Relaxed structures from a DFT study of CoCp(CO)2 adsorbed on bare monoclinic HfO2(-111)

They can include metastable forms and reference structures, such as a clean host or a free molecule. Learned potentials proposed many of the starting structures, and made any amorphous part.

A slab (C7CoH5Hf36O74), relaxed in r2SCAN+rVV10 with the first 36 atoms held:
123
Lattice="11.8704 0 0 -4.9449 11.0328 0 0 0 30" pbc="T T F"
O 7.925 3.174 5
O 2.319 6.852 5
O -3.286 10.529 5
O 10.59 0.415 5.448
O 4.985 4.093 5.448
O -0.62 7.771 5.448
O 4.385 0.5 5.553
O -1.22 4.177 5.553
O 5.045 7.855 5.553
O 8.164 0.628 5.949
Hf 9.442 2.306 5.904
O 2.559 4.306 5.949
Hf 3.837 5.984 5.904
O -3.046 7.983 5.949
Hf -1.768 9.662 5.904
O 1.771 1.988 6.135
O 8.036 5.665 6.135
O 2.431 9.343 6.135
Hf 3.791 2.556 6.16
Hf -1.815 6.234 6.16
Hf 4.451 9.911 6.16
Hf 6.25 0.095 6.445
Hf 0.579 0.316 6.425
Hf 0.645 3.773 6.445
Hf 6.844 3.994 6.425
Hf 6.91 7.45 6.445
Hf 1.239 7.671 6.425
O 5.826 2.099 6.943
O 0.221 5.776 6.943
O 6.486 9.454 6.943
O -0.571 2.208 7.154
O 5.695 5.886 7.154
O 0.089 9.564 7.154
O 8.513 3.061 7.492
O 2.908 6.738 7.492
O -2.697 10.416 7.492
O 3.736 2.892 8.13
O -1.865 6.586 8.126
O 4.399 10.252 8.129
O 6.638 0.179 8.503
O 1.034 3.86 8.493
O 7.298 7.539 8.497
O 0.226 0.266 8.729
O 6.49 3.94 8.73
O 0.886 7.628 8.742
Hf 5.489 2.03 9.029
Hf -0.118 5.71 9.05
Hf 6.143 9.374 9.027
O 4.216 0.432 9.204
O -1.392 4.106 9.171
O 4.873 7.783 9.19
Hf -0.281 2.249 9.264
Hf 5.986 5.922 9.272
Hf 0.365 9.608 9.318
Hf 8.545 3.542 9.495
Hf 2.93 7.183 9.482
Hf -2.673 10.906 9.488
O 9.651 1.67 9.578
O 4.048 5.346 9.569
O -1.565 9.039 9.608
Hf 8.382 0.094 9.731
Hf 2.759 3.768 9.745
Hf -2.825 7.423 9.746
O 1.759 1.849 10.033
O 8.027 5.509 10.03
O 2.447 9.179 10.035
O 7.226 1.919 10.276
O 1.629 5.597 10.27
O -3.984 9.29 10.265
O 4.517 2.885 10.64
O -1.136 6.52 10.64
O 5.176 10.231 10.643
O -0.254 2.76 11.268
O 6.029 6.423 11.276
O 0.458 10.12 11.338
O 8.84 3.564 11.608
O 3.253 7.254 11.623
O -2.381 10.985 11.626
O 2.416 3.712 11.829
O -3.204 7.346 11.83
O 3.09 11.021 11.824
Hf 2.159 9.053 12.183
Hf 1.389 1.822 12.329
Hf 7.619 1.994 12.326
Hf 7.705 5.453 12.326
O 0.838 7.511 12.289
Hf -3.616 9.367 12.29
Hf 2.017 5.693 12.388
O 0.213 0.133 12.585
Hf 4.491 3.253 12.598
O 6.508 3.774 12.611
Hf -1.134 6.942 12.647
Hf 5.129 10.587 12.612
O 0.101 5.176 12.835
O 5.726 1.434 12.89
Hf -1.187 3.513 12.859
Hf 5.117 7.135 12.883
O 6.374 8.844 12.883
Hf -0.641 10.939 12.88
O -1.734 8.971 13.049
O 3.992 5.238 13.123
O 9.475 1.595 13.216
O 3.262 1.739 13.285
O -2.337 5.345 13.32
O 3.934 9.034 13.294
O 0.315 2.617 13.77
O 6.64 6.269 13.775
O 1.067 9.697 13.882
O 2.069 6.525 14.554
C 0.165 9.47 14.85
C 1.136 7.087 15.036
O -0.602 10.502 14.968
H -2.727 6.569 15.403
Co -0.153 7.869 15.713
H -2.617 9.195 16.004
C -2.053 7.044 16.101
C -2.024 8.413 16.448
H -0.778 5.348 16.815
C -1.041 6.393 16.872
C -1.021 8.614 17.451
C -0.426 7.362 17.723
H -0.752 9.562 17.887
H 0.385 7.176 18.409

A slab (C7CoH5Hf36O74), relaxed in r2SCAN+rVV10 with the first 36 atoms held:
123
Lattice="11.8704 0 0 -4.9449 11.0328 0 0 0 30" pbc="T T F"
O 7.925 3.174 5
O 2.319 6.852 5
O -3.286 10.529 5
O 10.59 0.415 5.448
O 4.985 4.093 5.448
O -0.62 7.771 5.448
O 4.385 0.5 5.553
O -1.22 4.177 5.553
O 5.045 7.855 5.553
O 8.164 0.628 5.949
Hf 9.442 2.306 5.904
O 2.559 4.306 5.949
Hf 3.837 5.984 5.904
O -3.046 7.983 5.949
Hf -1.768 9.662 5.904
O 1.771 1.988 6.135
O 8.036 5.665 6.135
O 2.431 9.343 6.135
Hf 3.791 2.556 6.16
Hf -1.815 6.234 6.16
Hf 4.451 9.911 6.16
Hf 6.25 0.095 6.445
Hf 0.579 0.316 6.425
Hf 0.645 3.773 6.445
Hf 6.844 3.994 6.425
Hf 6.91 7.45 6.445
Hf 1.239 7.671 6.425
O 5.826 2.099 6.943
O 0.221 5.776 6.943
O 6.486 9.454 6.943
O -0.571 2.208 7.154
O 5.695 5.886 7.154
O 0.089 9.564 7.154
O 8.513 3.061 7.492
O 2.908 6.738 7.492
O -2.697 10.416 7.492
O 3.736 2.891 8.128
O -1.881 6.549 8.13
O 4.395 10.239 8.134
O 6.639 0.171 8.499
O 1.023 3.846 8.505
O 7.295 7.54 8.493
O 0.229 0.27 8.732
O 6.494 3.94 8.73
O 0.89 7.62 8.731
Hf 5.483 2.024 9.03
Hf 6.144 9.373 9.031
Hf -0.115 5.71 9.059
O 4.221 0.43 9.204
O 4.868 7.791 9.209
Hf -0.301 2.242 9.309
O -1.379 4.101 9.273
Hf 5.988 5.926 9.262
Hf 0.378 9.589 9.274
O 9.625 1.664 9.543
Hf 8.533 3.528 9.492
Hf 2.923 7.194 9.522
O -1.576 9.043 9.539
Hf -2.669 10.877 9.462
O 4.055 5.351 9.564
Hf 8.371 0.066 9.743
Hf 2.772 3.792 9.73
Hf -2.828 7.438 9.747
O 1.775 1.835 10.037
O 8.028 5.508 10.05
O 2.427 9.177 10.061
O 7.217 1.909 10.28
O 1.627 5.59 10.278
O -3.989 9.286 10.277
O 4.525 2.888 10.635
O -1.087 6.649 10.613
O 5.203 10.268 10.648
O 6.015 6.448 11.254
O 0.391 10.032 11.293
O -0.299 2.523 11.377
O 8.845 3.523 11.613
O -2.401 10.942 11.584
O 3.182 7.21 11.661
O 2.425 3.644 11.797
O -3.175 7.382 11.838
O 3.091 11.015 11.832
Hf 1.516 1.702 12.185
Hf 7.6 1.966 12.33
Hf 7.627 5.477 12.32
Hf 2.066 9.08 12.346
Hf -3.608 9.375 12.336
O -0.06 5.062 12.48
Hf 1.972 5.601 12.454
Hf 4.478 3.225 12.604
O 6.501 3.775 12.594
Hf -1.164 6.895 12.639
Hf 5.135 10.576 12.616
O 0.869 7.404 12.68
O 0.26 0.154 12.782
Hf 5.054 7.147 12.846
O 6.355 8.848 12.812
O 5.715 1.463 12.872
Hf -1.336 3.52 12.872
Hf -0.51 10.797 12.89
O 4.005 5.242 13.104
O 9.456 5.345 13.244
O -1.755 9.016 13.216
O 9.47 1.586 13.257
O 3.279 1.655 13.297
O 3.935 9.038 13.314
O 0.593 2.748 13.825
O 6.585 6.298 13.758
O 1.001 9.93 13.778
O 1.697 4.607 14.381
C 0.731 3.822 14.617
O -0.746 6.72 14.975
C -0.727 5.622 15.4
H 10.889 1.225 15.453
H 8.651 2.689 15.743
Co -0.66 4.008 15.808
C 10.735 2.012 16.172
C 9.565 2.802 16.305
C -0.175 2.469 17.13
H 0.821 2.074 17.26
C 9.809 3.759 17.33
H 9.126 4.533 17.645
C -0.749 3.54 17.85
H -0.27 4.118 18.624

A slab (C7CoH5Hf36O74), relaxed in r2SCAN+rVV10 with the first 36 atoms held:
123
Lattice="11.8704 0 0 -4.9449 11.0328 0 0 0 30" pbc="T T F"
O 7.925 3.174 5
O 2.319 6.852 5
O -3.286 10.529 5
O 10.59 0.415 5.448
O 4.985 4.093 5.448
O -0.62 7.771 5.448
O 4.385 0.5 5.553
O -1.22 4.177 5.553
O 5.045 7.855 5.553
O 8.164 0.628 5.949
Hf 9.442 2.306 5.904
O 2.559 4.306 5.949
Hf 3.837 5.984 5.904
O -3.046 7.983 5.949
Hf -1.768 9.662 5.904
O 1.771 1.988 6.135
O 8.036 5.665 6.135
O 2.431 9.343 6.135
Hf 3.791 2.556 6.16
Hf -1.815 6.234 6.16
Hf 4.451 9.911 6.16
Hf 6.25 0.095 6.445
Hf 0.579 0.316 6.425
Hf 0.645 3.773 6.445
Hf 6.844 3.994 6.425
Hf 6.91 7.45 6.445
Hf 1.239 7.671 6.425
O 5.826 2.099 6.943
O 0.221 5.776 6.943
O 6.486 9.454 6.943
O -0.571 2.208 7.154
O 5.695 5.886 7.154
O 0.089 9.564 7.154
O 8.513 3.061 7.492
O 2.908 6.738 7.492
O -2.697 10.416 7.492
O 3.736 2.891 8.128
O -1.881 6.549 8.13
O 4.395 10.239 8.133
O 6.639 0.171 8.499
O 1.023 3.846 8.505
O 7.295 7.54 8.493
O 0.228 0.27 8.732
O 6.494 3.94 8.73
O 0.89 7.62 8.731
Hf 5.482 2.025 9.03
Hf 6.144 9.373 9.031
Hf -0.115 5.71 9.059
O 4.221 0.43 9.204
O 4.868 7.791 9.209
Hf -0.301 2.242 9.309
O -1.379 4.101 9.273
Hf 5.988 5.926 9.262
Hf 0.377 9.589 9.274
O 9.625 1.664 9.544
Hf 8.533 3.528 9.492
Hf 2.923 7.194 9.522
O -1.577 9.043 9.54
Hf -2.669 10.878 9.462
O 4.055 5.351 9.564
Hf 8.371 0.066 9.742
Hf 2.772 3.792 9.73
Hf -2.828 7.439 9.747
O 1.775 1.835 10.038
O 8.028 5.509 10.049
O 2.427 9.178 10.061
O 7.217 1.91 10.28
O 1.627 5.59 10.278
O -3.989 9.286 10.277
O 4.524 2.888 10.635
O -1.087 6.65 10.613
O 5.202 10.268 10.647
O 6.014 6.449 11.254
O 0.391 10.033 11.292
O -0.299 2.524 11.377
O 8.844 3.524 11.613
O -2.402 10.943 11.584
O 3.182 7.21 11.661
O 2.425 3.645 11.797
O -3.176 7.383 11.838
O 3.09 11.016 11.832
Hf 1.515 1.703 12.186
Hf 7.599 1.967 12.33
Hf 7.627 5.478 12.319
Hf 2.066 9.081 12.346
Hf -3.608 9.375 12.335
O -0.061 5.062 12.48
Hf 1.971 5.601 12.454
Hf 4.477 3.226 12.604
O 6.5 3.776 12.594
Hf -1.165 6.896 12.639
Hf 5.135 10.576 12.615
O 0.869 7.404 12.678
O 0.259 0.154 12.782
Hf 5.054 7.147 12.846
O 6.354 8.849 12.811
O 5.714 1.463 12.873
Hf -1.336 3.521 12.872
Hf -0.511 10.797 12.89
O 4.004 5.242 13.104
O 9.456 5.346 13.244
O -1.755 9.016 13.216
O 9.468 1.587 13.257
O 3.279 1.655 13.298
O 3.934 9.039 13.314
O 0.59 2.747 13.827
O 6.585 6.299 13.758
O 1 9.931 13.778
O 1.696 4.606 14.38
C 0.729 3.822 14.618
O -0.743 6.724 14.973
H 10.79 1.242 15.431
C -0.726 5.626 15.399
H 8.61 2.778 15.795
Co -0.662 4.013 15.809
C 10.682 2.027 16.161
C 9.541 2.851 16.335
C -0.189 2.443 17.097
H 0.797 2.017 17.194
C 9.842 3.787 17.365
H 9.193 4.578 17.707
C -0.71 3.522 17.847
H -0.193 4.074 18.615

A slab (C7CoH5Hf36O74), relaxed in r2SCAN+rVV10 with the first 36 atoms held:
123
Lattice="11.8704 0 0 -4.9449 11.0328 0 0 0 30" pbc="T T F"
O 7.925 3.174 5
O 2.319 6.852 5
O -3.286 10.529 5
O 10.59 0.415 5.448
O 4.985 4.093 5.448
O -0.62 7.771 5.448
O 4.385 0.5 5.553
O -1.22 4.177 5.553
O 5.045 7.855 5.553
O 8.164 0.628 5.949
Hf 9.442 2.306 5.904
O 2.559 4.306 5.949
Hf 3.837 5.984 5.904
O -3.046 7.983 5.949
Hf -1.768 9.662 5.904
O 1.771 1.988 6.135
O 8.036 5.665 6.135
O 2.431 9.343 6.135
Hf 3.791 2.556 6.16
Hf -1.815 6.234 6.16
Hf 4.451 9.911 6.16
Hf 6.25 0.095 6.445
Hf 0.579 0.316 6.425
Hf 0.645 3.773 6.445
Hf 6.844 3.994 6.425
Hf 6.91 7.45 6.445
Hf 1.239 7.671 6.425
O 5.826 2.099 6.943
O 0.221 5.776 6.943
O 6.486 9.454 6.943
O -0.571 2.208 7.154
O 5.695 5.886 7.154
O 0.089 9.564 7.154
O 8.513 3.061 7.492
O 2.908 6.738 7.492
O -2.697 10.416 7.492
O 3.737 2.885 8.129
O -1.869 6.573 8.127
O 4.397 10.25 8.134
O 6.639 0.182 8.5
O 1.032 3.856 8.495
O 7.294 7.538 8.497
O 0.227 0.262 8.736
O 6.49 3.937 8.73
O 0.886 7.623 8.733
Hf 5.49 2.019 9.031
Hf -0.119 5.701 9.027
Hf 6.142 9.385 9.045
O 4.215 0.429 9.205
O -1.391 4.108 9.187
O 4.875 7.785 9.202
Hf -0.287 2.237 9.271
Hf 5.977 5.915 9.265
Hf 0.376 9.602 9.287
Hf 8.541 3.538 9.495
Hf 2.931 7.22 9.496
Hf -2.668 10.885 9.507
O 9.645 1.674 9.582
O 4.034 5.348 9.564
O -1.564 9.023 9.579
Hf 2.768 3.759 9.732
Hf -2.842 7.434 9.736
Hf 8.381 0.073 9.756
O 1.764 1.831 10.047
O 8.026 5.515 10.032
O 2.421 9.196 10.05
O 7.224 1.916 10.284
O 1.612 5.602 10.27
O -3.983 9.273 10.281
O 4.522 2.893 10.635
O -1.095 6.553 10.634
O 5.171 10.24 10.657
O -0.259 2.737 11.275
O 5.998 6.366 11.274
O 0.4 10.082 11.302
O 8.82 3.589 11.619
O 3.222 7.239 11.611
O -2.371 10.914 11.644
O 2.423 3.695 11.81
O -3.193 7.344 11.821
O 8.041 0.003 11.855
Hf 1.412 1.78 12.319
Hf 7.607 2.011 12.331
Hf 7.676 5.454 12.328
Hf 2 5.681 12.322
Hf 2.067 9.14 12.349
Hf -3.595 9.346 12.342
O 0.223 0.106 12.578
Hf 4.461 3.239 12.6
O 6.485 3.792 12.644
Hf -1.139 6.897 12.596
O 0.881 7.465 12.628
Hf 5.122 10.577 12.661
Hf 5.068 7.151 12.843
O 6.348 8.81 12.784
O 5.697 1.478 12.858
Hf -1.187 3.466 12.87
O 0.092 5.148 12.853
Hf -0.522 10.84 12.916
O 9.464 1.634 13.222
O 3.857 5.282 13.234
O -1.696 8.896 13.178
O 3.263 1.73 13.281
O 3.925 9.012 13.331
O -2.35 5.373 13.351
O 0.324 2.578 13.768
O 6.586 6.277 13.771
O 1.007 9.95 13.792
O 5.812 10.668 15.071
H 8.568 6.643 15.165
O -1.569 10.931 15.279
C 6.764 10.154 15.489
C -2.503 10.328 15.604
C 8.409 7.233 16.054
Co -3.767 9.307 16.126
H 6.204 7.222 16.209
C 7.149 7.542 16.616
H -1.417 7.888 16.669
C -2.482 7.883 16.853
C 7.351 8.332 17.806
C -3.137 8.538 17.957
H 6.574 8.726 18.441
H -2.652 9.117 18.727
